Relaxed structures from a DFT study of the step GeH4(g) → GeH3* + H* (at the two atoms of one dimer (bare Si and bare Ge)) on otherwise H-covered Si(001)-2×1

They can include metastable forms, forms that only their symmetry keeps from distorting, and reference structures, such as a clean host or a free molecule. Many lattices were held, and may come from another functional. Learned potentials proposed many of the starting structures, and made any amorphous part.

A slab (2 Ge, 50 H and 111 Si atoms), relaxed in r2SCAN+rVV10 with the first 64 atoms held:
163
Lattice="15.3748 0 0 0 15.3748 0 0 0 22" pbc="T T F"
H 1.922 0.789 4.75
H 5.766 0.789 4.75
H 9.609 0.789 4.75
H 13.453 0.789 4.75
H 1.922 3.055 4.75
H 5.766 3.055 4.75
H 9.609 3.055 4.75
H 13.453 3.055 4.75
H 1.922 4.633 4.75
H 5.766 4.633 4.75
H 9.609 4.633 4.75
H 13.453 4.633 4.75
H 1.922 6.899 4.75
H 5.766 6.899 4.75
H 9.609 6.899 4.75
H 13.453 6.899 4.75
H 1.922 8.476 4.75
H 5.766 8.476 4.75
H 9.609 8.476 4.75
H 13.453 8.476 4.75
H 1.922 10.742 4.75
H 5.766 10.742 4.75
H 9.609 10.742 4.75
H 13.453 10.742 4.75
H 1.922 12.32 4.75
H 5.766 12.32 4.75
H 9.609 12.32 4.75
H 13.453 12.32 4.75
H 1.922 14.586 4.75
H 5.766 14.586 4.75
H 9.609 14.586 4.75
H 13.453 14.586 4.75
Si 1.922 1.922 5.718
Si 5.766 1.922 5.718
Si 9.609 1.922 5.718
Si 13.453 1.922 5.718
Si 1.922 5.766 5.718
Si 5.766 5.766 5.718
Si 9.609 5.766 5.718
Si 13.453 5.766 5.718
Si 1.922 9.609 5.718
Si 5.766 9.609 5.718
Si 9.609 9.609 5.718
Si 13.453 9.609 5.718
Si 1.922 13.453 5.718
Si 5.766 13.453 5.718
Si 9.609 13.453 5.718
Si 13.453 13.453 5.718
Si 0 1.922 7.077
Si 3.844 1.922 7.077
Si 7.687 1.922 7.077
Si 11.531 1.922 7.077
Si 0 5.766 7.077
Si 3.844 5.766 7.077
Si 7.687 5.766 7.077
Si 11.531 5.766 7.077
Si 0 9.609 7.077
Si 3.844 9.609 7.077
Si 7.687 9.609 7.077
Si 11.531 9.609 7.077
Si 0 13.453 7.077
Si 3.844 13.453 7.077
Si 7.687 13.453 7.077
Si 11.531 13.453 7.077
Si 3.877 0 8.433
Si 7.654 0 8.433
Si 11.564 0 8.433
Si 15.343 0 8.433
Si 3.876 3.844 8.433
Si 7.653 3.843 8.431
Si 11.563 3.844 8.433
Si 15.342 3.843 8.432
Si 3.877 7.687 8.434
Si 7.656 7.688 8.434
Si 11.564 7.687 8.433
Si 15.342 7.687 8.433
Si 3.876 11.531 8.433
Si 7.653 11.532 8.432
Si 11.563 11.531 8.433
Si 15.343 11.532 8.432
Si 1.922 0 9.706
Si 9.609 0 9.705
Si 1.921 3.844 9.706
Si 9.606 3.842 9.704
Si 1.922 7.687 9.706
Si 9.611 7.688 9.707
Si 1.922 11.531 9.706
Si 9.607 11.532 9.705
Si 5.766 0 9.874
Si 13.454 0 9.873
Si 5.765 3.843 9.873
Si 13.454 3.842 9.872
Si 5.767 7.687 9.875
Si 13.453 7.688 9.874
Si 5.765 11.532 9.873
Si 13.454 11.533 9.872
Si 1.922 1.922 11.02
Si 9.609 1.921 11.019
Si 1.921 5.766 11.021
Si 9.606 5.763 11.016
Si 1.923 9.609 11.02
Si 9.609 9.611 11.019
Si 1.922 13.453 11.019
Si 9.609 13.453 11.019
Si 5.766 1.922 11.275
Si 13.454 1.921 11.274
Si 5.766 5.764 11.275
Si 13.456 5.764 11.272
Si 5.767 9.611 11.274
Si 13.457 9.612 11.272
Si 5.766 13.453 11.275
Si 13.454 13.454 11.274
Si 0.11 1.922 12.513
Si 3.734 1.922 12.512
Si 7.798 1.922 12.513
Si 11.422 1.917 12.511
Si 11.421 5.745 12.494
Si 0.11 5.766 12.515
Si 3.734 5.765 12.512
Si 7.797 5.764 12.514
Si 0.111 9.61 12.513
Si 3.735 9.61 12.512
Si 7.798 9.612 12.514
Si 11.425 9.63 12.5
Si 0.11 13.453 12.512
Si 3.734 13.453 12.512
Si 7.798 13.453 12.513
Si 11.422 13.458 12.51
Si 0.719 0 13.73
Si 3.126 0 13.729
Si 8.406 0 13.73
Si 10.813 0 13.729
Si 0.718 3.844 13.731
Si 3.125 3.844 13.73
Si 8.409 3.842 13.731
Si 10.817 3.837 13.726
Si 0.719 7.688 13.731
Si 3.127 7.688 13.729
Si 8.384 7.688 13.735
Si 0.719 11.532 13.73
Si 3.126 11.531 13.73
Si 8.409 11.533 13.731
Si 10.817 11.54 13.728
Ge 10.834 7.686 13.772
H 0.185 0 15.123
H 3.66 0 15.123
H 7.873 0 15.124
H 11.349 0 15.122
H 0.184 3.843 15.125
H 3.66 3.844 15.123
H 7.877 3.842 15.126
H 11.355 3.847 15.119
H 0.189 7.691 15.126
H 3.661 7.688 15.122
H 7.846 7.687 15.127
H 0.184 11.53 15.124
H 3.66 11.532 15.123
H 7.877 11.533 15.125
H 11.353 11.54 15.121
H 12.924 6.588 16.022
Ge 11.811 7.637 15.987
H 12.414 9 16.332
H 10.764 7.278 17.042

A slab (2 Ge, 50 H and 111 Si atoms), relaxed in rev-vdW-DF2 with the first 64 atoms held:
163
Lattice="15.3748 0 0 0 15.3748 0 0 0 22" pbc="T T F"
H 1.922 0.789 4.75
H 5.766 0.789 4.75
H 9.609 0.789 4.75
H 13.453 0.789 4.75
H 1.922 3.055 4.75
H 5.766 3.055 4.75
H 9.609 3.055 4.75
H 13.453 3.055 4.75
H 1.922 4.633 4.75
H 5.766 4.633 4.75
H 9.609 4.633 4.75
H 13.453 4.633 4.75
H 1.922 6.899 4.75
H 5.766 6.899 4.75
H 9.609 6.899 4.75
H 13.453 6.899 4.75
H 1.922 8.476 4.75
H 5.766 8.476 4.75
H 9.609 8.476 4.75
H 13.453 8.476 4.75
H 1.922 10.742 4.75
H 5.766 10.742 4.75
H 9.609 10.742 4.75
H 13.453 10.742 4.75
H 1.922 12.32 4.75
H 5.766 12.32 4.75
H 9.609 12.32 4.75
H 13.453 12.32 4.75
H 1.922 14.586 4.75
H 5.766 14.586 4.75
H 9.609 14.586 4.75
H 13.453 14.586 4.75
Si 1.922 1.922 5.718
Si 5.766 1.922 5.718
Si 9.609 1.922 5.718
Si 13.453 1.922 5.718
Si 1.922 5.766 5.718
Si 5.766 5.766 5.718
Si 9.609 5.766 5.718
Si 13.453 5.766 5.718
Si 1.922 9.609 5.718
Si 5.766 9.609 5.718
Si 9.609 9.609 5.718
Si 13.453 9.609 5.718
Si 1.922 13.453 5.718
Si 5.766 13.453 5.718
Si 9.609 13.453 5.718
Si 13.453 13.453 5.718
Si 0 1.922 7.077
Si 3.844 1.922 7.077
Si 7.687 1.922 7.077
Si 11.531 1.922 7.077
Si 0 5.766 7.077
Si 3.844 5.766 7.077
Si 7.687 5.766 7.077
Si 11.531 5.766 7.077
Si 0 9.609 7.077
Si 3.844 9.609 7.077
Si 7.687 9.609 7.077
Si 11.531 9.609 7.077
Si 0 13.453 7.077
Si 3.844 13.453 7.077
Si 7.687 13.453 7.077
Si 11.531 13.453 7.077
Si 3.877 0 8.445
Si 7.654 0 8.444
Si 11.564 0 8.444
Si 15.343 0 8.444
Si 3.875 3.844 8.444
Si 7.652 3.843 8.443
Si 11.562 3.844 8.445
Si 15.343 3.843 8.443
Si 3.878 7.687 8.445
Si 7.656 7.688 8.445
Si 11.564 7.687 8.444
Si 15.342 7.687 8.444
Si 3.876 11.531 8.444
Si 7.654 11.532 8.443
Si 11.563 11.531 8.445
Si 15.343 11.532 8.443
Si 1.922 0 9.728
Si 9.609 0 9.727
Si 1.921 3.844 9.729
Si 9.605 3.842 9.726
Si 1.922 7.687 9.728
Si 9.611 7.688 9.729
Si 1.922 11.531 9.728
Si 9.607 11.531 9.728
Si 5.766 0 9.894
Si 13.454 0 9.892
Si 5.764 3.843 9.893
Si 13.454 3.842 9.891
Si 5.767 7.687 9.895
Si 13.453 7.687 9.893
Si 5.765 11.532 9.892
Si 13.454 11.533 9.891
Si 1.922 1.922 11.053
Si 9.609 1.921 11.052
Si 1.921 5.766 11.054
Si 9.606 5.763 11.05
Si 1.923 9.609 11.053
Si 9.61 9.61 11.055
Si 1.922 13.453 11.053
Si 9.609 13.453 11.052
Si 5.766 1.922 11.303
Si 13.454 1.921 11.301
Si 5.766 5.764 11.302
Si 13.456 5.763 11.299
Si 5.767 9.611 11.302
Si 13.457 9.612 11.3
Si 5.766 13.453 11.303
Si 13.454 13.454 11.301
Si 11.424 5.745 12.537
Si 11.429 9.629 12.545
Si 11.425 13.458 12.55
Si 0.107 1.922 12.554
Si 3.736 1.922 12.554
Si 7.795 1.922 12.554
Si 11.425 1.916 12.551
Si 0.107 5.766 12.556
Si 3.737 5.765 12.554
Si 7.794 5.763 12.556
Si 0.109 9.61 12.554
Si 3.738 9.61 12.553
Si 7.795 9.612 12.557
Si 0.107 13.453 12.554
Si 3.736 13.453 12.554
Si 7.796 13.453 12.554
Si 0.713 0 13.785
Si 3.13 0 13.785
Si 8.402 0 13.784
Si 10.818 0 13.783
Si 0.712 3.844 13.786
Si 3.13 3.844 13.785
Si 8.405 3.841 13.786
Si 10.822 3.835 13.78
Si 0.717 7.688 13.785
Si 3.133 7.688 13.783
Si 8.375 7.688 13.792
Ge 10.84 7.684 13.838
Si 0.714 11.531 13.785
Si 3.131 11.531 13.785
Si 8.406 11.534 13.786
Si 10.823 11.541 13.783
H 0.167 0 15.188
H 3.676 0.001 15.188
H 7.856 -0.001 15.187
H 11.367 0 15.185
H 0.166 3.844 15.189
H 3.676 3.844 15.188
H 7.861 3.84 15.19
H 11.371 3.844 15.183
H 0.174 7.69 15.189
H 3.679 7.688 15.187
H 7.821 7.686 15.192
H 0.166 11.529 15.188
H 3.677 11.532 15.188
H 7.861 11.534 15.189
H 11.369 11.542 15.185
H 12.97 6.584 16.087
Ge 11.838 7.632 16.065
H 12.435 9.01 16.414
H 10.792 7.256 17.132

A slab (2 Ge, 50 H and 111 Si atoms), relaxed in PBEsol with the first 64 atoms held:
163
Lattice="15.3748 0 0 0 15.3748 0 0 0 22" pbc="T T F"
H 1.922 0.789 4.75
H 5.766 0.789 4.75
H 9.609 0.789 4.75
H 13.453 0.789 4.75
H 1.922 3.055 4.75
H 5.766 3.055 4.75
H 9.609 3.055 4.75
H 13.453 3.055 4.75
H 1.922 4.633 4.75
H 5.766 4.633 4.75
H 9.609 4.633 4.75
H 13.453 4.633 4.75
H 1.922 6.899 4.75
H 5.766 6.899 4.75
H 9.609 6.899 4.75
H 13.453 6.899 4.75
H 1.922 8.476 4.75
H 5.766 8.476 4.75
H 9.609 8.476 4.75
H 13.453 8.476 4.75
H 1.922 10.742 4.75
H 5.766 10.742 4.75
H 9.609 10.742 4.75
H 13.453 10.742 4.75
H 1.922 12.32 4.75
H 5.766 12.32 4.75
H 9.609 12.32 4.75
H 13.453 12.32 4.75
H 1.922 14.586 4.75
H 5.766 14.586 4.75
H 9.609 14.586 4.75
H 13.453 14.586 4.75
Si 1.922 1.922 5.718
Si 5.766 1.922 5.718
Si 9.609 1.922 5.718
Si 13.453 1.922 5.718
Si 1.922 5.766 5.718
Si 5.766 5.766 5.718
Si 9.609 5.766 5.718
Si 13.453 5.766 5.718
Si 1.922 9.609 5.718
Si 5.766 9.609 5.718
Si 9.609 9.609 5.718
Si 13.453 9.609 5.718
Si 1.922 13.453 5.718
Si 5.766 13.453 5.718
Si 9.609 13.453 5.718
Si 13.453 13.453 5.718
Si 0 1.922 7.077
Si 3.844 1.922 7.077
Si 7.687 1.922 7.077
Si 11.531 1.922 7.077
Si 0 5.766 7.077
Si 3.844 5.766 7.077
Si 7.687 5.766 7.077
Si 11.531 5.766 7.077
Si 0 9.609 7.077
Si 3.844 9.609 7.077
Si 7.687 9.609 7.077
Si 11.531 9.609 7.077
Si 0 13.453 7.077
Si 3.844 13.453 7.077
Si 7.687 13.453 7.077
Si 11.531 13.453 7.077
Si 3.879 0 8.433
Si 7.653 0 8.433
Si 11.566 0 8.433
Si 15.341 0 8.433
Si 3.878 3.844 8.433
Si 7.651 3.843 8.432
Si 11.565 3.844 8.433
Si 15.34 3.843 8.432
Si 3.88 7.687 8.433
Si 7.654 7.688 8.434
Si 11.566 7.687 8.433
Si 15.34 7.687 8.433
Si 3.879 11.531 8.433
Si 7.652 11.532 8.432
Si 11.565 11.531 8.434
Si 15.341 11.532 8.432
Si 1.922 0 9.705
Si 9.609 0 9.704
Si 1.922 3.844 9.705
Si 9.607 3.842 9.704
Si 1.923 7.687 9.705
Si 9.611 7.687 9.706
Si 1.922 11.531 9.705
Si 9.608 11.531 9.705
Si 5.766 0 9.875
Si 13.454 0 9.874
Si 5.765 3.843 9.875
Si 13.454 3.842 9.873
Si 5.767 7.687 9.876
Si 13.453 7.688 9.875
Si 5.766 11.531 9.875
Si 13.454 11.532 9.874
Si 1.923 1.922 11.021
Si 9.61 1.921 11.02
Si 1.923 5.766 11.021
Si 9.608 5.764 11.019
Si 1.923 9.609 11.02
Si 9.61 9.609 11.022
Si 1.923 13.453 11.021
Si 9.61 13.453 11.02
Si 5.766 1.922 11.274
Si 13.454 1.921 11.274
Si 5.767 5.764 11.275
Si 13.456 5.764 11.272
Si 5.768 9.61 11.275
Si 13.456 9.611 11.273
Si 5.766 13.453 11.274
Si 13.455 13.454 11.273
Si 0.11 1.922 12.511
Si 3.736 1.922 12.511
Si 7.797 1.921 12.511
Si 11.424 1.916 12.509
Si 11.423 5.747 12.498
Si 0.11 5.765 12.512
Si 3.736 5.765 12.511
Si 7.798 5.764 12.514
Si 0.111 9.61 12.511
Si 3.737 9.61 12.511
Si 7.798 9.611 12.515
Si 11.426 9.626 12.504
Si 0.11 13.453 12.511
Si 3.736 13.453 12.511
Si 7.797 13.453 12.511
Si 11.424 13.458 12.509
Si 0.723 0 13.725
Si 3.123 0 13.725
Si 8.41 0 13.725
Si 10.81 -0.001 13.725
Si 0.723 3.843 13.725
Si 3.123 3.844 13.725
Si 8.414 3.841 13.726
Si 10.814 3.835 13.721
Si 0.723 7.688 13.724
Si 3.123 7.688 13.724
Si 8.391 7.688 13.733
Si 0.723 11.531 13.725
Si 3.123 11.531 13.725
Si 8.414 11.533 13.726
Si 10.814 11.54 13.723
Ge 10.834 7.685 13.783
H 0.189 0 15.134
H 3.656 0.001 15.133
H 7.876 -0.001 15.134
H 11.345 0 15.133
H 0.189 3.843 15.134
H 3.656 3.844 15.134
H 7.882 3.84 15.135
H 11.35 3.844 15.13
H 0.188 7.687 15.133
H 3.656 7.688 15.133
H 7.849 7.686 15.138
H 0.189 11.53 15.133
H 3.656 11.532 15.133
H 7.881 11.534 15.135
H 11.348 11.538 15.132
Ge 11.791 7.645 16.01
H 12.924 6.608 16.05
H 12.371 9.025 16.356
H 10.733 7.27 17.057
